Relaxed crystal structures

ScFe2Ga (Fm-3m), relaxed in PBE:
{"group": "Fm-3m", "cell": {"a": 6.04}, "sites": [["Fe", "8c", 0.25, 0.25, 0.25], ["Sc", "4b", 0.5, 0.5, 0.5], ["Ga", "4a", 0, 0, 0]]}

Fe2CrGa (Fm-3m), relaxed in PBEsol:
{"group": "Fm-3m", "cell": {"a": 5.61}, "sites": [["Fe", "8c", 0.25, 0.25, 0.25], ["Cr", "4b", 0.5, 0.5, 0.5], ["Ga", "4a", 0, 0, 0]]}

Mn2CrGa (Fm-3m), relaxed in PBEsol:
{"group": "Fm-3m", "cell": {"a": 5.663}, "sites": [["Mn", "8c", 0.25, 0.25, 0.25], ["Cr", "4b", 0.5, 0.5, 0.5], ["Ga", "4a", 0, 0, 0]]}

Mn2MoGa (Fm-3m), relaxed in PBEsol:
{"group": "Fm-3m", "cell": {"a": 5.824}, "sites": [["Mn", "8c", 0.25, 0.25, 0.25], ["Mo", "4b", 0.5, 0.5, 0.5], ["Ga", "4a", 0, 0, 0]]}

Fe2GaAl (Fm-3m), relaxed in PBEsol:
{"group": "Fm-3m", "cell": {"a": 5.695}, "sites": [["Fe", "8c", 0.25, 0.25, 0.25], ["Al", "4b", 0.5, 0.5, 0.5], ["Ga", "4a", 0, 0, 0]]}
